Relaxed structures from a DFT study of an O vacancy in a stack of amorphous HfO2 between Ti3AlC(001) electrodes

They can include metastable forms and reference structures, such as a clean host or a free molecule. Learned potentials proposed many of the starting structures, and made any amorphous part.

A periodic cell (Al24C16Hf63O125Ti56, net moment 0.7 μB), relaxed in r2SCAN:
284
Lattice="11.7866 0 0 0 11.7866 0 0.6227 -0.4848 26.7096" pbc="T T T"
Al 1.447 5.082 0.002
Ti 1.821 8.121 0.004
Al 7.422 11.063 0.021
Al 4.389 2.143 0.066
Al 10.205 2.428 0.058
Al 1.633 10.841 0.062
Al 7.391 5.127 0.246
Al 4.529 7.976 0.186
Ti 0.043 6.657 1.82
Ti 8.935 9.579 1.765
Ti 5.925 0.706 1.945
Ti 8.911 0.796 1.938
Ti 2.964 3.668 1.861
Ti 11.827 3.697 1.943
C 1.522 2.184 2.002
C 4.467 5.123 2.032
C 10.352 5.18 1.97
Ti 2.95 6.54 2.024
Ti 8.956 6.696 1.957
C 7.448 8.1 1.972
Ti 0.083 9.589 1.99
Ti 5.978 9.567 2.007
C 4.462 11.002 1.988
C 10.369 11.057 1.996
Ti 2.975 0.673 2.055
C 7.393 2.21 2.068
Ti 8.862 3.714 2.142
C 1.53 8.078 2.079
Ti 0.053 0.727 2.221
Ti 5.898 3.628 2.155
Ti 5.965 6.603 2.207
Ti 3.049 9.493 2.211
Al 10.374 8.119 4.048
Ti 7.372 2.06 4.137
Al 4.451 2.168 4.106
Al 10.328 2.239 4.099
Ti 1.572 2.344 4.074
Ti 4.305 5.045 4.116
Al 1.497 5.128 4.104
Al 7.446 5.134 4.101
Ti 10.502 5.239 4.072
Ti 1.422 7.927 4.127
Al 4.48 8.065 4.104
Ti 7.519 8.264 4.053
Al 1.514 11.021 4.102
Ti 10.204 10.996 4.081
Ti 4.604 11.086 4.098
Al 7.413 11.06 4.09
Ti 11.761 0.793 6.021
Ti 5.947 6.611 5.973
Ti 8.906 6.668 6.045
Ti 3.013 9.535 6.025
Ti 2.977 0.726 6.113
C 1.497 2.205 6.111
Ti 8.918 3.645 6.135
Ti 5.922 3.651 6.136
C 10.355 5.177 6.141
C 7.397 8.109 6.116
Ti 11.79 9.564 6.095
C 7.385 2.203 6.211
C 4.467 5.128 6.203
Ti 2.959 6.558 6.226
C 1.52 8.101 6.198
Ti 5.96 9.608 6.247
C 4.443 11.023 6.189
C 10.338 11.076 6.158
Ti 5.898 0.728 6.335
Ti 8.834 0.727 6.345
Ti 3.038 3.6 6.335
Ti 11.847 3.716 6.306
Ti 8.829 9.633 6.294
Ti 11.844 6.628 6.388
Al 7.421 5.221 7.946
Al 1.432 11.088 7.922
Al 4.543 7.951 7.972
Al 10.279 8.125 8.047
Al 1.64 5.107 8.098
Al 4.383 2.04 8.209
Ti 1.46 2.053 8.162
Al 10.347 2.233 8.204
Ti 10.13 5.232 8.204
Ti 7.405 7.931 8.2
Ti 1.732 8.487 8.213
Ti 7.356 2.446 8.284
Ti 4.814 5.059 8.296
Ti 4.121 10.948 8.283
Ti 10.386 11.001 8.28
Al 7.306 11.114 8.25
O 4.011 1.13 9.935
O 1.588 5.303 9.92
Hf 11.885 6.93 9.924
O 6.757 11.185 10.004
O 1.199 2.246 10.102
O 10.473 2.695 10.057
O 10.592 5.351 10.126
O 4.09 10.124 10.116
Hf 3.316 6.597 10.153
O 7.268 2.431 10.29
O 7.366 8.152 10.252
O 10.154 10.825 10.269
O 4.661 4.975 10.581
O 1.811 8.076 10.595
Hf 6.496 6.199 10.704
Hf 9.333 8.99 10.742
Hf 11.166 0.742 10.827
Hf 12.009 3.978 10.851
O 1.206 -0.2 11.038
Hf 5.883 1.048 10.959
Hf 5.823 9.539 10.95
O 4.914 7.542 11.122
Hf 2.385 9.982 11.155
O 8.207 5.309 11.431
O 10.919 7.959 11.41
Hf 2.624 1.609 11.453
Hf 8.683 3.284 11.55
O 9.441 1.403 11.776
O 0.37 5.887 11.999
O 4.47 2.461 12.076
O 2.082 3.617 12.131
O 5.338 11.18 12.11
O 8.226 10.082 12.167
O 10.527 3.999 12.371
Hf 10.053 6.096 12.427
O 8.733 7.662 12.482
O 0.71 1.641 12.597
Hf 4.048 4.375 12.562
O 3.019 6.353 12.591
O 2.918 -0.018 12.734
O 7.026 1.093 12.68
O 3.572 9.206 12.711
O 6.088 8.727 12.824
O 1.036 9.562 12.838
O 10.801 11.384 12.853
Hf 8.822 0.024 12.967
O 5.673 5.674 12.996
Hf 1.111 7.535 12.959
O 7.602 3.475 13.251
Hf 4.557 7.564 13.435
Hf 0.935 11.499 13.491
Hf 7.787 8.754 13.804
Hf 4.539 10.875 13.933
Hf 1.034 3.136 14.05
O 11.176 7.103 13.996
O 9.13 5.564 14.322
Hf 6.735 1.918 14.513
O 2.989 4.063 14.474
Hf 7.052 5.048 14.499
O 6.814 10.66 14.479
O 8.654 0.948 14.723
O 4.806 1.008 14.74
O 11.183 2.399 14.755
O 5.474 3.538 14.775
O 2.018 7.641 14.784
O 6.877 7.264 14.872
O 2.036 1.64 15.012
O 4.637 9.051 15.071
O 2.714 10.761 15.218
O 0.708 4.974 15.269
O 12.002 11.211 15.343
O 4.302 6.615 15.372
O 9.041 9.379 15.356
Hf 10.654 5.942 15.638
Hf 3.811 2.581 15.763
O 7.98 3.216 15.784
Hf 2.569 5.702 15.862
Hf 9.835 2.033 16.048
Hf 2.882 8.909 16.101
Hf 10.837 9.835 16.16
Hf 7.686 10.915 16.28
O 6.751 0.891 16.449
O 6.678 5.348 16.529
O 9.678 -0.263 16.576
O 10.233 4.075 16.621
Hf 5.864 7.455 16.689
O 11.149 7.793 16.729
Hf 1.712 0.1 16.792
O 3.46 4.346 16.999
O 9.14 6.372 16.964
O 6.449 9.551 17.132
O 1.224 9.78 17.199
O 11.547 1.132 17.358
O 2.309 2.034 17.438
Hf 8.382 4.519 17.372
O 2.089 7.127 17.375
O 4.928 2.371 17.59
O 3.706 -0.273 17.665
O 4.119 8.678 17.784
O 8.972 1.915 18.027
O 4.821 6.323 17.997
O 10.302 9.694 18.164
Hf 6.898 1.513 18.338
O 7.202 7.362 18.338
Hf 9.224 7.89 18.32
O 7.861 11.432 18.414
Hf 4.975 4.355 18.465
Hf 0.572 8.243 18.453
Hf 9.875 0.083 18.609
O 6.999 3.57 18.655
Hf 5.117 10.297 18.656
Hf 0.605 2.403 18.751
Hf 3.561 1.38 19.049
O 1.672 0.262 19.113
O 11.834 4.257 19.141
O 8.971 5.024 19.29
Hf 3.421 7.105 19.274
O 10.798 7.18 19.432
O 5.489 0.468 19.461
O 3.539 5.173 19.822
O 10.879 1.548 19.853
O 1.576 7.374 19.928
O 2.111 2.7 20.007
O 0.515 9.632 20.04
O 4.828 2.941 20.098
O 6.08 5.324 20.147
O 8.576 8.462 20.11
O 6.296 9.552 20.165
O 3.679 9.993 20.199
Hf 10.685 5.229 20.329
Hf 6.77 7.335 20.357
O 9.345 11.402 20.633
O 7.649 1.916 20.711
Hf 7.648 4.081 20.657
O 4.733 7.627 20.698
Hf 1.918 10.947 20.936
O 3.498 0.834 21.109
Hf 9.612 1.508 21.356
O 9.661 3.656 21.43
Hf 8.08 9.966 21.435
O 8.084 6.057 21.465
Hf 11.643 8.34 21.546
Hf 5.399 1.496 21.588
Hf 4.534 4.767 21.598
O 0.88 0.706 21.791
O 11.311 6.235 21.936
Hf 4.87 9.473 21.908
Hf 1.916 2.435 21.988
O 6.208 11.284 22.068
O 6.289 3.482 22.206
O 6.894 8.375 22.289
O 9.857 8.904 22.312
O 3.742 3.107 22.501
O 0.56 3.829 22.563
O 1.389 7.686 22.589
O 0.693 10.078 22.582
O 3.061 5.619 22.66
O 3.229 10.545 22.715
O 5.675 6.04 22.811
O 10.533 1.633 23.086
O 4.06 8.268 23.337
O 8.383 10.694 23.317
Hf 1.126 5.804 23.438
Hf 7.53 6.545 23.361
Hf 10.396 3.777 23.599
O 5.188 1.35 23.655
O 8.408 4.578 23.69
Hf 12.114 0.193 23.769
O 2.178 1.511 23.877
Hf 2.137 9.001 23.922
Hf 6.9 -0.1 24.214
Hf 6.812 3.456 24.297
Hf 4.207 6.467 24.302
Hf 9.68 9.249 24.358
Hf 3.669 -0.02 24.609
O 7.752 1.733 24.614
O 4.963 4.447 24.628
O 11.278 5.273 24.59
O 5.305 10.528 24.577
Hf 3.536 2.988 24.726
O 8.437 7.658 24.704
O 11.362 8.198 24.749
O 10.739 10.895 24.677
O 2.23 7.061 24.809
O 2.164 4.469 24.869
O 1.764 10.875 24.879
O 10.32 3.046 25.387
O 11.966 1.018 25.668
Al 11.221 7.752 26.532
Ti 10.903 4.663 26.564
Ti 7.867 7.461 26.603
Ti 5.123 10.244 26.604
Ti 1.819 1.51 26.678
Ti 7.969 1.812 26.702
Ti 5.382 4.698 26.665
Ti 11.123 10.991 26.661

A periodic cell (Al24C16Hf63O125Ti56, net moment 0.8 μB), relaxed in r2SCAN:
284
Lattice="11.7866 0 0 0 11.7866 0 0.6227 -0.4848 26.7096" pbc="T T T"
Al 1.449 5.081 0.002
Ti 1.82 8.121 0.003
Al 7.424 11.065 0.022
Al 4.39 2.141 0.067
Al 10.207 2.428 0.058
Al 1.635 10.841 0.062
Al 7.393 5.128 0.245
Al 4.53 7.978 0.188
Ti 0.044 6.657 1.821
Ti 8.935 9.58 1.768
Ti 5.927 0.706 1.947
Ti 8.912 0.798 1.938
Ti 2.965 3.668 1.862
Ti 11.828 3.698 1.944
C 1.523 2.185 2.003
C 4.468 5.124 2.032
C 10.354 5.18 1.971
Ti 2.951 6.54 2.024
Ti 8.957 6.697 1.957
C 7.448 8.1 1.971
Ti 0.084 9.59 1.99
Ti 5.979 9.567 2.008
C 4.463 11.003 1.989
C 10.37 11.058 1.997
Ti 2.975 0.673 2.055
C 7.394 2.211 2.069
Ti 8.863 3.714 2.141
C 1.531 8.079 2.079
Ti 0.053 0.728 2.223
Ti 5.898 3.628 2.154
Ti 5.966 6.603 2.208
Ti 3.05 9.494 2.211
Al 10.376 8.12 4.049
Ti 7.373 2.061 4.137
Al 4.451 2.169 4.106
Al 10.329 2.24 4.1
Ti 1.573 2.344 4.075
Ti 4.306 5.045 4.116
Al 1.498 5.129 4.105
Al 7.447 5.133 4.101
Ti 10.503 5.239 4.073
Ti 1.422 7.928 4.127
Al 4.481 8.065 4.105
Ti 7.52 8.264 4.053
Al 1.514 11.022 4.102
Ti 10.205 10.998 4.082
Ti 4.604 11.087 4.099
Al 7.414 11.06 4.09
Ti 11.761 0.794 6.023
Ti 5.949 6.61 5.973
Ti 8.907 6.669 6.045
Ti 3.013 9.537 6.024
Ti 2.978 0.727 6.116
C 1.498 2.206 6.112
Ti 8.919 3.646 6.136
Ti 5.922 3.65 6.136
C 10.356 5.178 6.141
C 7.398 8.109 6.115
Ti 11.791 9.565 6.096
C 7.385 2.203 6.212
C 4.468 5.129 6.204
Ti 2.961 6.559 6.226
C 1.521 8.101 6.199
Ti 5.96 9.608 6.247
C 4.444 11.024 6.189
C 10.339 11.077 6.159
Ti 5.899 0.729 6.335
Ti 8.835 0.728 6.346
Ti 3.039 3.601 6.336
Ti 11.848 3.717 6.307
Ti 8.83 9.634 6.293
Ti 11.844 6.63 6.388
Al 7.421 5.223 7.946
Al 1.432 11.089 7.925
Al 4.544 7.952 7.972
Al 10.279 8.126 8.047
Al 1.64 5.11 8.098
Al 4.385 2.04 8.209
Ti 1.46 2.054 8.163
Al 10.346 2.234 8.204
Ti 10.13 5.233 8.205
Ti 7.405 7.933 8.199
Ti 1.735 8.487 8.214
Ti 7.357 2.446 8.284
Ti 4.813 5.061 8.297
Ti 4.121 10.949 8.283
Ti 10.385 11.001 8.28
Al 7.306 11.114 8.251
O 4.01 1.127 9.934
O 1.588 5.304 9.92
Hf 11.885 6.932 9.925
O 6.756 11.188 10.004
O 1.199 2.246 10.103
O 10.473 2.695 10.057
O 10.593 5.353 10.126
O 4.092 10.122 10.115
Hf 3.315 6.602 10.153
O 7.27 2.431 10.29
O 7.368 8.154 10.252
O 10.157 10.826 10.271
O 4.662 4.976 10.572
O 1.81 8.08 10.593
Hf 6.501 6.2 10.7
Hf 9.334 8.99 10.741
Hf 11.169 0.742 10.828
Hf 12.007 3.979 10.852
O 1.208 -0.199 11.038
Hf 5.883 1.05 10.962
Hf 5.824 9.539 10.951
O 4.917 7.54 11.123
Hf 2.389 9.983 11.157
O 8.207 5.306 11.432
O 10.919 7.961 11.411
Hf 2.625 1.607 11.453
Hf 8.681 3.28 11.555
O 9.446 1.404 11.78
O 0.37 5.888 11.999
O 4.47 2.464 12.073
O 2.077 3.619 12.13
O 5.341 11.181 12.111
O 8.227 10.081 12.169
O 10.526 3.998 12.37
Hf 10.052 6.095 12.429
Hf 4.04 4.382 12.545
O 8.732 7.66 12.48
O 0.713 1.64 12.598
O 3.018 6.356 12.587
O 2.92 -0.02 12.733
O 7.03 1.094 12.68
O 3.576 9.206 12.712
O 6.09 8.728 12.826
O 1.039 9.563 12.839
O 10.803 11.383 12.855
Hf 8.824 0.023 12.968
O 5.667 5.668 13.001
Hf 1.11 7.536 12.96
O 7.602 3.475 13.256
Hf 4.559 7.562 13.436
Hf 0.937 11.5 13.493
Hf 7.789 8.752 13.804
Hf 4.543 10.873 13.934
O 11.176 7.105 13.997
Hf 1.04 3.135 14.052
O 9.131 5.562 14.323
Hf 6.739 1.915 14.518
O 2.997 4.063 14.471
Hf 7.049 5.046 14.503
O 6.817 10.66 14.48
O 8.657 0.944 14.726
O 4.809 1.006 14.739
O 11.187 2.399 14.755
O 5.485 3.533 14.798
O 2.021 7.639 14.784
O 6.877 7.261 14.87
O 2.04 1.637 15.012
O 4.642 9.048 15.073
O 2.719 10.759 15.219
O 0.712 4.972 15.265
O 12.006 11.208 15.345
O 4.304 6.614 15.373
O 9.042 9.374 15.36
Hf 10.657 5.94 15.638
Hf 3.819 2.582 15.762
O 7.989 3.212 15.789
Hf 2.572 5.699 15.861
Hf 9.84 2.031 16.049
Hf 2.885 8.907 16.101
Hf 10.839 9.832 16.158
Hf 7.689 10.914 16.281
O 6.753 0.889 16.452
O 6.682 5.347 16.533
O 9.683 -0.266 16.576
O 10.239 4.073 16.624
Hf 5.866 7.456 16.69
O 11.153 7.792 16.729
Hf 1.718 0.099 16.792
O 3.464 4.346 17.001
O 9.144 6.37 16.965
O 6.451 9.552 17.133
O 1.229 9.779 17.2
O 11.552 1.127 17.36
O 2.312 2.033 17.438
Hf 8.387 4.517 17.373
O 2.092 7.126 17.376
O 4.932 2.371 17.594
O 3.71 -0.272 17.665
O 4.122 8.678 17.785
O 8.977 1.912 18.029
O 4.826 6.324 17.999
O 10.305 9.693 18.162
Hf 6.902 1.512 18.34
O 7.207 7.363 18.338
Hf 9.228 7.888 18.32
O 7.866 11.43 18.416
Hf 4.98 4.355 18.465
Hf 0.577 8.242 18.453
Hf 9.879 0.082 18.609
Hf 0.609 2.403 18.75
O 7.005 3.568 18.657
Hf 5.12 10.298 18.656
Hf 3.565 1.381 19.049
O 1.677 0.26 19.114
O 11.838 4.257 19.141
O 8.975 5.024 19.291
Hf 3.425 7.105 19.274
O 10.802 7.179 19.433
O 5.493 0.468 19.463
O 3.544 5.173 19.823
O 10.884 1.547 19.854
O 1.58 7.376 19.93
O 2.114 2.699 20.007
O 0.517 9.633 20.04
O 4.832 2.942 20.099
O 6.085 5.324 20.148
O 8.58 8.462 20.11
O 6.299 9.552 20.166
O 3.682 9.993 20.2
Hf 10.69 5.229 20.328
Hf 6.773 7.335 20.355
O 9.35 11.402 20.633
O 7.654 1.915 20.714
Hf 7.652 4.08 20.658
O 4.737 7.626 20.699
Hf 1.922 10.947 20.935
O 3.502 0.834 21.11
Hf 9.617 1.507 21.356
O 9.666 3.656 21.43
Hf 8.084 9.966 21.434
O 8.088 6.058 21.465
Hf 11.647 8.34 21.546
Hf 5.402 1.496 21.588
Hf 4.538 4.768 21.598
O 0.884 0.705 21.792
O 11.315 6.235 21.936
Hf 4.875 9.472 21.908
Hf 1.919 2.434 21.987
O 6.211 11.284 22.068
O 6.293 3.482 22.208
O 6.897 8.375 22.289
O 9.862 8.903 22.312
O 3.745 3.107 22.501
O 0.563 3.829 22.562
O 1.391 7.685 22.59
O 0.697 10.077 22.582
O 3.065 5.619 22.662
O 3.235 10.544 22.715
O 5.679 6.04 22.814
O 10.537 1.631 23.087
O 4.064 8.268 23.339
O 8.387 10.694 23.316
Hf 1.129 5.803 23.439
Hf 7.534 6.546 23.361
Hf 10.4 3.777 23.599
O 5.188 1.348 23.655
O 8.414 4.579 23.688
Hf 12.119 0.192 23.769
O 2.181 1.511 23.878
Hf 2.144 9.001 23.919
Hf 6.903 -0.1 24.212
Hf 6.816 3.461 24.298
Hf 4.21 6.465 24.304
Hf 9.684 9.247 24.357
Hf 3.673 -0.02 24.608
O 7.752 1.735 24.613
O 4.964 4.444 24.628
O 11.28 5.273 24.59
O 5.309 10.527 24.578
Hf 3.538 2.987 24.726
O 8.437 7.661 24.706
O 10.745 10.893 24.678
O 2.234 7.061 24.809
O 11.361 8.193 24.752
O 2.163 4.466 24.87
O 1.77 10.875 24.878
O 10.326 3.046 25.387
O 11.968 1.017 25.669
Al 11.22 7.751 26.534
Ti 10.903 4.664 26.564
Ti 7.867 7.459 26.603
Ti 5.127 10.248 26.605
Ti 1.821 1.51 26.678
Ti 7.969 1.811 26.701
Ti 5.383 4.7 26.665
Ti 11.123 10.99 26.661

A periodic cell (Al24C16Hf63O125Ti56, net moment 0.8 μB), relaxed in r2SCAN:
284
Lattice="11.7866 0 0 0 11.7866 0 0.6227 -0.4848 26.7096" pbc="T T T"
Al 10.191 2.446 0.027
Ti 1.808 8.122 0.006
Al 7.433 11.079 0.019
Al 4.38 2.132 0.079
Al 1.634 10.858 0.072
Al 7.401 5.134 0.238
Al 4.541 7.986 0.178
Ti 0.061 6.655 1.819
Ti 8.94 9.591 1.781
Ti 8.931 0.803 1.935
Ti 0.051 3.694 1.934
Ti 2.975 3.671 1.877
Ti 8.975 6.703 1.946
Ti 5.941 0.706 1.963
C 1.534 2.186 2.001
C 4.481 5.122 2.043
C 10.368 5.181 1.961
Ti 2.972 6.547 2.032
C 7.463 8.103 1.973
Ti 0.092 9.586 1.99
Ti 5.992 9.568 2.007
C 4.475 11.004 2.001
C 10.383 11.059 2
Ti 2.988 0.675 2.072
C 7.407 2.211 2.068
Ti 8.877 3.715 2.125
C 1.545 8.08 2.082
Ti 0.075 0.719 2.214
Ti 5.914 3.629 2.157
Ti 5.985 6.604 2.206
Ti 3.063 9.495 2.207
Ti 7.409 2.063 4.141
Al 4.474 2.163 4.118
Al 10.357 2.231 4.105
Ti 1.584 2.33 4.08
Ti 4.337 5.042 4.126
Al 1.518 5.122 4.106
Al 7.47 5.128 4.104
Ti 10.519 5.229 4.069
Ti 1.444 7.929 4.131
Al 4.503 8.063 4.11
Al 10.395 8.116 4.058
Ti 7.537 8.25 4.06
Al 1.53 11.016 4.117
Ti 10.235 11.001 4.094
Ti 4.62 11.073 4.113
Al 7.437 11.053 4.099
Ti 5.973 6.6 5.982
Ti 3.046 9.523 6.047
Ti 3.007 0.712 6.134
Ti 11.785 0.789 6.074
C 1.531 2.194 6.117
C 10.386 5.167 6.14
Ti 8.932 6.653 6.059
C 7.422 8.094 6.131
Ti 11.823 9.558 6.124
C 7.417 2.192 6.22
Ti 5.957 3.643 6.151
Ti 8.954 3.632 6.154
C 4.497 5.119 6.219
Ti 2.992 6.552 6.214
C 1.548 8.09 6.205
C 4.473 11.013 6.213
C 10.366 11.065 6.173
Ti 5.934 0.715 6.336
Ti 3.076 3.588 6.344
Ti 11.881 3.707 6.318
Ti 5.984 9.59 6.26
Ti 8.855 9.616 6.304
Ti 8.866 0.716 6.369
Ti 11.879 6.613 6.393
Al 7.453 5.205 7.958
Al 4.574 7.925 7.998
Al 1.481 11.072 7.955
Al 1.691 5.106 8.108
Al 10.309 8.104 8.061
Al 4.429 2.017 8.225
Ti 1.516 2.068 8.171
Al 10.385 2.231 8.235
Ti 10.174 5.217 8.207
Ti 7.444 7.918 8.219
Ti 1.78 8.459 8.224
Ti 7.403 2.425 8.3
Ti 4.844 5.034 8.316
Ti 4.195 10.928 8.329
Ti 10.402 10.939 8.288
Al 7.332 11.092 8.254
O 4.075 1.097 9.931
O 1.638 5.287 9.931
Hf 11.934 6.901 9.944
O 6.746 11.178 9.984
O 1.283 2.26 10.095
O 10.526 2.604 10.094
O 10.662 5.301 10.109
O 4.177 10.067 10.149
Hf 3.386 6.555 10.229
O 7.348 2.396 10.299
O 7.428 8.094 10.275
O 10.184 10.805 10.268
O 4.734 4.958 10.617
O 1.869 8.049 10.612
Hf 6.548 6.145 10.792
Hf 9.341 8.976 10.815
Hf 11.219 0.684 10.919
Hf 0.273 3.947 10.873
Hf 5.947 1.022 11.003
O 1.305 11.571 10.953
Hf 5.93 9.525 11.054
O 4.994 7.537 11.159
Hf 2.47 9.964 11.191
O 8.295 5.275 11.447
O 10.934 7.913 11.409
Hf 2.675 1.581 11.453
Hf 8.727 3.172 11.65
O 9.562 1.374 11.955
O 0.407 5.863 12.001
O 4.528 2.423 12.084
O 8.129 10.092 12.096
O 2.137 3.573 12.158
O 5.378 11.177 12.155
O 10.596 3.969 12.409
Hf 10.071 6.072 12.447
O 0.755 1.585 12.581
O 3.092 6.31 12.601
O 8.79 7.694 12.581
O 2.95 -0.063 12.731
O 7.116 1.066 12.677
Hf 4.128 4.299 12.712
O 3.67 9.191 12.75
O 1.117 9.529 12.841
O 10.924 11.321 12.772
O 6.197 8.69 12.909
O 5.757 5.657 12.97
Hf 1.145 7.501 12.974
Hf 8.91 -0.133 13.094
O 7.585 3.487 13.262
Hf 4.64 7.524 13.466
Hf 1.002 11.457 13.558
Hf 1.013 3.09 14.047
O 11.196 7.078 13.997
Hf 7.884 8.769 13.964
Hf 4.566 10.832 13.976
O 9.137 5.558 14.346
Hf 6.732 1.912 14.483
O 2.942 3.997 14.503
O 6.752 10.636 14.525
Hf 7.051 5.042 14.577
O 4.802 1.002 14.744
O 8.618 1.014 14.708
O 5.399 3.561 14.653
O 11.205 2.279 14.76
O 2.027 7.592 14.781
O 6.854 7.207 14.913
O 2.02 1.561 15.006
O 4.646 8.971 15.139
O 2.717 10.733 15.2
O 0.694 4.931 15.268
O 4.308 6.514 15.333
O 11.997 11.07 15.373
Hf 10.665 5.92 15.654
Hf 3.778 2.537 15.782
O 7.927 3.25 15.755
Hf 2.547 5.688 15.881
Hf 10.526 9.798 15.853
Hf 9.805 2.004 16.035
Hf 2.831 8.889 16.114
O 8.587 8.941 16.214
Hf 7.59 10.897 16.325
O 9.602 -0.284 16.522
O 6.733 0.932 16.466
O 10.229 4.014 16.588
O 6.618 5.281 16.625
O 11.123 7.863 16.603
Hf 5.787 7.524 16.675
Hf 1.669 0.067 16.822
O 3.462 4.335 16.999
O 9.19 6.29 17.037
O 6.213 9.682 17.191
O 1.442 9.828 17.339
O 11.527 1.067 17.355
O 2.26 2.06 17.42
Hf 8.388 4.458 17.395
O 2.014 7.106 17.351
O 4.912 2.398 17.591
O 3.677 -0.177 17.664
O 4.013 8.69 17.821
O 8.964 1.922 17.999
O 4.744 6.378 17.971
Hf 9.103 8.026 18.097
O 10.411 9.754 18.095
O 7.127 7.415 18.269
Hf 6.902 1.5 18.351
Hf 5.015 4.414 18.409
Hf 0.462 8.375 18.377
O 7.884 11.428 18.445
Hf 9.912 0.018 18.575
Hf 0.567 2.437 18.709
O 6.99 3.539 18.689
Hf 4.985 10.341 18.674
Hf 3.533 1.465 19.045
O 1.651 0.309 19.125
O 11.803 4.3 19.079
O 8.941 4.963 19.297
Hf 3.329 7.136 19.266
O 10.711 7.247 19.347
O 5.454 0.507 19.487
O 10.877 1.558 19.813
O 3.522 5.206 19.798
O 1.469 7.472 19.885
O 2.051 2.747 19.995
O 8.514 8.563 19.985
O 12.228 9.72 20.045
O 4.797 2.993 20.1
O 6.086 5.355 20.123
Hf 10.667 5.347 20.219
O 6.219 9.589 20.168
O 3.59 9.989 20.241
Hf 6.749 7.387 20.285
O 9.364 -0.364 20.628
O 7.653 1.926 20.738
Hf 7.652 4.089 20.667
O 4.7 7.63 20.683
Hf 1.863 10.982 20.916
O 3.461 0.884 21.11
Hf 9.63 1.539 21.325
O 9.671 3.683 21.426
O 8.083 6.122 21.418
Hf 8.042 10.009 21.355
Hf 11.639 8.349 21.479
Hf 5.375 1.526 21.574
Hf 4.526 4.796 21.55
O 0.847 0.739 21.804
O 11.32 6.229 21.892
Hf 4.834 9.471 21.899
Hf 1.918 2.447 21.973
O 6.183 11.31 22.065
O 6.272 3.497 22.211
O 6.877 8.4 22.25
O 9.836 8.879 22.259
O 3.731 3.147 22.501
O 0.584 3.838 22.6
O 3.06 5.651 22.637
O 1.372 7.707 22.562
O 0.666 10.097 22.589
O 3.213 10.563 22.741
O 5.675 6.043 22.835
O 10.52 1.656 23.081
Hf 7.527 6.61 23.29
O 4.04 8.27 23.348
O 8.365 10.694 23.279
Hf 1.119 5.822 23.407
O 5.138 1.344 23.647
Hf 10.414 3.808 23.555
O 8.413 4.633 23.657
Hf 12.095 0.212 23.766
O 2.176 1.524 23.883
Hf 2.099 9.017 23.904
Hf 6.89 -0.087 24.175
Hf 6.844 3.515 24.282
Hf 4.169 6.451 24.291
Hf 9.688 9.259 24.281
Hf 3.663 -0.019 24.587
O 7.718 1.756 24.597
O 4.986 4.446 24.649
O 11.287 5.309 24.577
O 5.304 10.539 24.588
Hf 3.549 2.993 24.713
O 8.434 7.689 24.683
O 10.709 10.918 24.677
O 2.208 7.09 24.802
O 11.369 8.237 24.751
O 2.22 4.52 24.862
O 1.751 10.884 24.894
O 10.342 3.08 25.36
O 11.962 1.024 25.674
Ti 10.92 4.682 26.542
Al 11.216 7.767 26.527
Ti 7.896 7.485 26.592
Ti 5.15 10.281 26.614
Ti 1.827 1.518 26.669
Ti 7.944 1.806 26.693
Al 2.095 4.606 26.706
Ti 5.384 4.706 26.68
Ti 11.123 10.99 26.654
